Relaxed structures from a DFT study of CH3CNCH2 adsorbed on Ni-terminated δ-Ni2Si(100) (axes b < a < c)

They can include metastable forms and reference structures, such as a clean host or a free molecule. Learned potentials proposed many of the starting structures, and made any amorphous part.

A slab (C3H5NNi48Si24), relaxed in rev-vdW-DF2 with the first 32 atoms held:
81
Lattice="10.2355 0 0 -0.551 10.2207 0 0 0 25" pbc="T T F"
Ni 0.311 1.679 6
Ni 7.85 4.234 6
Ni 5.154 6.789 6
Ni 2.457 9.344 6
Ni 4.737 0.949 6.646
Ni 2.041 3.504 6.646
Ni 9.58 6.059 6.646
Ni 6.883 8.614 6.646
Si 9.008 0.055 6.872
Si 6.311 2.61 6.872
Si 3.615 5.165 6.872
Si 0.918 7.72 6.872
Si 2.542 1.332 7.232
Si -0.155 3.887 7.232
Si 7.384 6.443 7.232
Si 4.687 8.998 7.232
Ni 8.507 2.226 7.459
Ni 5.81 4.782 7.459
Ni 3.114 7.337 7.459
Ni 0.417 9.892 7.459
Ni 6.777 0.401 8.104
Ni 4.081 2.956 8.104
Ni 1.384 5.511 8.104
Ni 8.923 8.067 8.104
Ni 0.762 2.154 8.508
Ni 8.3 4.709 8.508
Ni 5.604 7.264 8.508
Ni 2.907 9.819 8.508
Ni 9.268 0.329 9.154
Ni 6.571 2.884 9.154
Ni 3.874 5.439 9.154
Ni 1.178 7.994 9.154
Si 4.997 1.222 9.348
Si 2.303 3.773 9.345
Si 9.834 6.329 9.299
Si 7.138 8.891 9.348
Si 8.733 2.462 9.792
Si 6.035 5.02 9.792
Si 3.341 7.573 9.792
Si 0.64 10.132 9.79
Ni 2.776 1.576 9.93
Ni 0.08 4.131 9.917
Ni 7.614 6.692 9.914
Ni 4.919 9.245 9.929
Ni 7.193 0.842 10.537
Ni 4.5 3.394 10.534
Ni 1.811 5.933 10.545
Ni 9.32 8.518 10.546
Ni 0.358 1.724 11.045
Ni 5.195 6.839 11.045
Ni 2.494 9.382 11.043
Ni 7.886 4.268 11.051
Ni 9.562 6.044 11.507
Ni 4.716 0.926 11.578
Ni 2.008 3.495 11.575
Ni 6.876 8.582 11.581
Si 0.86 7.66 12.132
Ni 8.49 2.188 12.217
Ni 5.775 4.761 12.215
Si 7.392 6.419 12.246
Ni 3.093 7.307 12.225
Ni 0.39 9.873 12.217
Si 2.525 1.324 12.263
Si 6.251 2.544 12.275
Si -0.18 3.892 12.254
Si 3.53 5.092 12.274
Si 4.676 8.979 12.262
Si 8.387 10.183 12.294
Ni 6.741 0.362 12.895
Ni 4.045 2.921 12.892
Ni 1.314 5.513 12.957
Ni 8.932 7.997 12.97
C 0.901 5.858 14.817
C 9.365 7.636 14.935
N 0.057 6.684 15.207
H 8.364 7.361 15.301
H 9.675 8.631 15.29
H 1.681 3.974 15.498
H 2.785 5.338 15.695
C 1.73 5.035 15.78
H 1.39 5.166 16.816

A slab (C3H5NNi48Si24), relaxed in rev-vdW-DF2 with the first 32 atoms held:
81
Lattice="10.2355 0 0 -0.551 10.2207 0 0 0 25" pbc="T T F"
Ni 0.311 1.679 6
Ni 7.85 4.234 6
Ni 5.154 6.789 6
Ni 2.457 9.344 6
Ni 4.737 0.949 6.646
Ni 2.041 3.504 6.646
Ni 9.58 6.059 6.646
Ni 6.883 8.614 6.646
Si 9.008 0.055 6.872
Si 6.311 2.61 6.872
Si 3.615 5.165 6.872
Si 0.918 7.72 6.872
Si 2.542 1.332 7.232
Si -0.155 3.887 7.232
Si 7.384 6.443 7.232
Si 4.687 8.998 7.232
Ni 8.507 2.226 7.459
Ni 5.81 4.782 7.459
Ni 3.114 7.337 7.459
Ni 0.417 9.892 7.459
Ni 6.777 0.401 8.104
Ni 4.081 2.956 8.104
Ni 1.384 5.511 8.104
Ni 8.923 8.067 8.104
Ni 0.762 2.154 8.508
Ni 8.3 4.709 8.508
Ni 5.604 7.264 8.508
Ni 2.907 9.819 8.508
Ni 9.268 0.329 9.154
Ni 6.571 2.884 9.154
Ni 3.874 5.439 9.154
Ni 1.178 7.994 9.154
Si 5.008 1.216 9.349
Si 2.292 3.772 9.259
Si 9.829 6.338 9.35
Si 7.142 8.887 9.353
Si 8.732 2.463 9.791
Si 6.039 5.014 9.778
Si 3.339 7.579 9.781
Si 0.641 10.127 9.796
Ni 2.784 1.573 9.883
Ni 0.076 4.134 9.917
Ni 7.615 6.686 9.939
Ni 4.922 9.246 9.941
Ni 7.202 0.841 10.54
Ni 1.76 5.976 10.545
Ni 9.336 8.509 10.536
Ni 4.518 3.355 10.595
Ni 7.895 4.278 11.04
Ni 5.196 6.84 11.039
Ni 2.508 9.389 11.037
Ni 0.343 1.711 11.073
Ni 2.037 3.473 11.452
Ni 4.712 0.95 11.595
Ni 9.585 6.023 11.59
Ni 6.871 8.596 11.585
Si 3.584 5.149 11.937
Si 2.507 1.288 12.174
Ni 8.475 2.203 12.235
Si -0.16 3.863 12.237
Ni 5.801 4.763 12.209
Ni 3.086 7.33 12.23
Ni 0.397 9.83 12.231
Si 6.237 2.54 12.277
Si 7.385 6.428 12.268
Si 0.848 7.61 12.321
Si 4.678 8.99 12.27
Si 8.4 10.206 12.294
Ni 6.751 0.365 12.905
Ni 8.891 8.024 12.91
Ni 3.956 2.935 13.017
Ni 1.441 5.385 12.953
N 3.082 3.756 14.473
C 2.105 4.595 14.541
C 3.874 2.8 15.018
H 3.413 1.878 15.386
H 4.826 3.116 15.456
H 0.476 4.582 15.918
C 1.528 4.905 15.895
H 1.525 5.994 16.054
H 2.082 4.411 16.709

A slab (C3H5NNi48Si24), relaxed in rev-vdW-DF2 with the first 32 atoms held:
81
Lattice="10.2355 0 0 -0.551 10.2207 0 0 0 25" pbc="T T F"
Ni 0.311 1.679 6
Ni 7.85 4.234 6
Ni 5.154 6.789 6
Ni 2.457 9.344 6
Ni 4.737 0.949 6.646
Ni 2.041 3.504 6.646
Ni 9.58 6.059 6.646
Ni 6.883 8.614 6.646
Si 9.008 0.055 6.872
Si 6.311 2.61 6.872
Si 3.615 5.165 6.872
Si 0.918 7.72 6.872
Si 2.542 1.332 7.232
Si -0.155 3.887 7.232
Si 7.384 6.443 7.232
Si 4.687 8.998 7.232
Ni 8.507 2.226 7.459
Ni 5.81 4.782 7.459
Ni 3.114 7.337 7.459
Ni 0.417 9.892 7.459
Ni 6.777 0.401 8.104
Ni 4.081 2.956 8.104
Ni 1.384 5.511 8.104
Ni 8.923 8.067 8.104
Ni 0.762 2.154 8.508
Ni 8.3 4.709 8.508
Ni 5.604 7.264 8.508
Ni 2.907 9.819 8.508
Ni 9.268 0.329 9.154
Ni 6.571 2.884 9.154
Ni 3.874 5.439 9.154
Ni 1.178 7.994 9.154
Si 4.992 1.218 9.299
Si 2.296 3.78 9.348
Si 9.839 6.332 9.348
Si 7.145 8.884 9.344
Si 8.735 2.463 9.792
Si 6.034 5.022 9.79
Si 3.34 7.573 9.792
Si 0.642 10.131 9.792
Ni 2.771 1.581 9.914
Ni 0.077 4.135 9.929
Ni 7.618 6.687 9.93
Ni 4.922 9.241 9.916
Ni 7.204 0.823 10.544
Ni 4.478 3.408 10.546
Ni 1.799 5.952 10.537
Ni 9.342 8.505 10.534
Ni 0.352 1.728 11.045
Ni 7.887 4.272 11.043
Ni 5.2 6.834 11.045
Ni 2.493 9.378 11.051
Ni 4.72 0.933 11.507
Ni 2.034 3.472 11.58
Ni 9.558 6.036 11.578
Ni 6.851 8.605 11.575
Si 6.252 2.549 12.132
Si 2.55 1.309 12.246
Ni 8.485 2.197 12.225
Ni 5.783 4.763 12.217
Ni 3.096 7.298 12.217
Ni 0.382 9.871 12.215
Si -0.166 3.868 12.262
Si 3.545 5.073 12.293
Si 7.367 6.434 12.263
Si 0.857 7.654 12.275
Si 4.662 9.001 12.253
Si 8.373 10.203 12.274
Ni 1.348 5.472 12.895
Ni 8.887 8.032 12.891
Ni 6.706 0.401 12.957
Ni 4.089 2.887 12.97
C 6.289 0.744 14.815
C 4.521 2.526 14.934
N 5.446 1.57 15.207
H 3.519 2.256 15.303
H 4.837 3.519 15.289
H 6.533 9.083 15.493
H 8.171 0.239 15.701
C 6.569 10.143 15.778
H 6.773 0.049 16.813

A slab (C3H5NNi48Si24), relaxed in rev-vdW-DF2 with the first 32 atoms held:
81
Lattice="10.2355 0 0 -0.551 10.2207 0 0 0 25" pbc="T T F"
Ni 0.311 1.679 6
Ni 7.85 4.234 6
Ni 5.154 6.789 6
Ni 2.457 9.344 6
Ni 4.737 0.949 6.646
Ni 2.041 3.504 6.646
Ni 9.58 6.059 6.646
Ni 6.883 8.614 6.646
Si 9.008 0.055 6.872
Si 6.311 2.61 6.872
Si 3.615 5.165 6.872
Si 0.918 7.72 6.872
Si 2.542 1.332 7.232
Si -0.155 3.887 7.232
Si 7.384 6.443 7.232
Si 4.687 8.998 7.232
Ni 8.507 2.226 7.459
Ni 5.81 4.782 7.459
Ni 3.114 7.337 7.459
Ni 0.417 9.892 7.459
Ni 6.777 0.401 8.104
Ni 4.081 2.956 8.104
Ni 1.384 5.511 8.104
Ni 8.923 8.067 8.104
Ni 0.762 2.154 8.508
Ni 8.3 4.709 8.508
Ni 5.604 7.264 8.508
Ni 2.907 9.819 8.508
Ni 9.268 0.329 9.154
Ni 6.571 2.884 9.154
Ni 3.874 5.439 9.154
Ni 1.178 7.994 9.154
Si 4.989 1.206 9.282
Si 2.288 3.783 9.339
Si 9.831 6.34 9.362
Si 7.148 8.871 9.374
Si 6.058 5.041 9.728
Si 8.751 2.47 9.774
Si 3.349 7.582 9.795
Si 0.643 10.135 9.792
Ni 2.783 1.593 9.903
Ni 0.081 4.144 9.948
Ni 4.919 9.236 9.943
Ni 7.618 6.693 9.97
Ni 7.245 0.765 10.533
Ni 1.787 5.98 10.528
Ni 9.343 8.512 10.543
Ni 4.501 3.472 10.57
Ni 0.387 1.746 11.022
Ni 7.854 4.293 11.045
Ni 5.202 6.705 11.097
Ni 2.484 9.413 11.055
Ni 4.7 0.976 11.511
Ni 2.062 3.481 11.588
Ni 9.562 6.04 11.597
Ni 6.814 8.595 11.631
Si 6.343 2.584 11.753
Si 3.56 5.14 12.122
Si 2.515 1.319 12.238
Ni 8.537 2.198 12.189
Ni 3.086 7.348 12.206
Ni 0.355 9.885 12.228
Si -0.141 3.887 12.289
Si 7.354 6.401 12.309
Si 0.845 7.671 12.289
Si 4.655 9.028 12.266
Si 8.34 10.184 12.345
Ni 5.807 4.676 12.535
Ni 6.696 0.538 12.94
Ni 1.381 5.49 12.89
Ni 8.876 8.021 12.907
Ni 4.088 2.924 13.019
C 5.404 3.894 14.26
N 5.321 2.587 14.445
C 6.167 1.55 14.691
H 5.656 0.628 15.006
H 5.092 5.874 15.078
H 7.078 1.815 15.245
C 5.258 4.846 15.419
H 6.189 4.819 16.011
H 4.428 4.533 16.074

A slab (C3H5NNi48Si24), relaxed in rev-vdW-DF2 with the first 32 atoms held:
81
Lattice="10.2355 0 0 -0.551 10.2207 0 0 0 25" pbc="T T F"
Ni 0.311 1.679 6
Ni 7.85 4.234 6
Ni 5.154 6.789 6
Ni 2.457 9.344 6
Ni 4.737 0.949 6.646
Ni 2.041 3.504 6.646
Ni 9.58 6.059 6.646
Ni 6.883 8.614 6.646
Si 9.008 0.055 6.872
Si 6.311 2.61 6.872
Si 3.615 5.165 6.872
Si 0.918 7.72 6.872
Si 2.542 1.332 7.232
Si -0.155 3.887 7.232
Si 7.384 6.443 7.232
Si 4.687 8.998 7.232
Ni 8.507 2.226 7.459
Ni 5.81 4.782 7.459
Ni 3.114 7.337 7.459
Ni 0.417 9.892 7.459
Ni 6.777 0.401 8.104
Ni 4.081 2.956 8.104
Ni 1.384 5.511 8.104
Ni 8.923 8.067 8.104
Ni 0.762 2.154 8.508
Ni 8.3 4.709 8.508
Ni 5.604 7.264 8.508
Ni 2.907 9.819 8.508
Ni 9.268 0.329 9.154
Ni 6.571 2.884 9.154
Ni 3.874 5.439 9.154
Ni 1.178 7.994 9.154
Si 9.834 6.319 9.243
Si 4.998 1.221 9.347
Si 2.3 3.772 9.352
Si 7.135 8.899 9.358
Si 8.73 2.456 9.789
Si 6.046 5.014 9.789
Si 3.346 7.577 9.78
Si 0.632 10.145 9.788
Ni 2.777 1.578 9.924
Ni 0.083 4.133 9.931
Ni 7.618 6.699 9.88
Ni 4.913 9.242 9.929
Ni 7.172 0.827 10.531
Ni 4.492 3.4 10.533
Ni 1.833 5.937 10.566
Ni 9.305 8.525 10.568
Ni 5.202 6.818 11.034
Ni 2.485 9.392 11.044
Ni 0.363 1.757 11.065
Ni 7.917 4.272 11.069
Ni 9.609 6.056 11.435
Ni 4.713 0.929 11.578
Ni 1.993 3.529 11.594
Ni 6.875 8.571 11.597
Si 0.915 7.723 12.008
Si 2.52 1.344 12.247
Ni 8.458 2.131 12.191
Ni 5.801 4.736 12.221
Si 3.579 5.097 12.209
Si 7.385 6.393 12.174
Ni 3.122 7.314 12.224
Ni 0.369 9.895 12.223
Si 6.24 2.521 12.301
Si 9.979 3.855 12.292
Si 4.678 8.984 12.255
Si 8.372 10.144 12.345
Ni 6.731 0.345 12.914
Ni 4.045 2.928 12.893
Ni 1.37 5.575 12.983
Ni 8.95 7.873 12.953
C 0.155 4.399 14.089
N 0.107 5.728 14.39
C 9.332 6.606 14.567
H 0.859 2.459 14.716
H 9.651 7.614 14.912
H 8.425 6.202 15.032
C 0.62 3.438 15.151
H 1.502 3.825 15.686
H 10.043 3.302 15.887
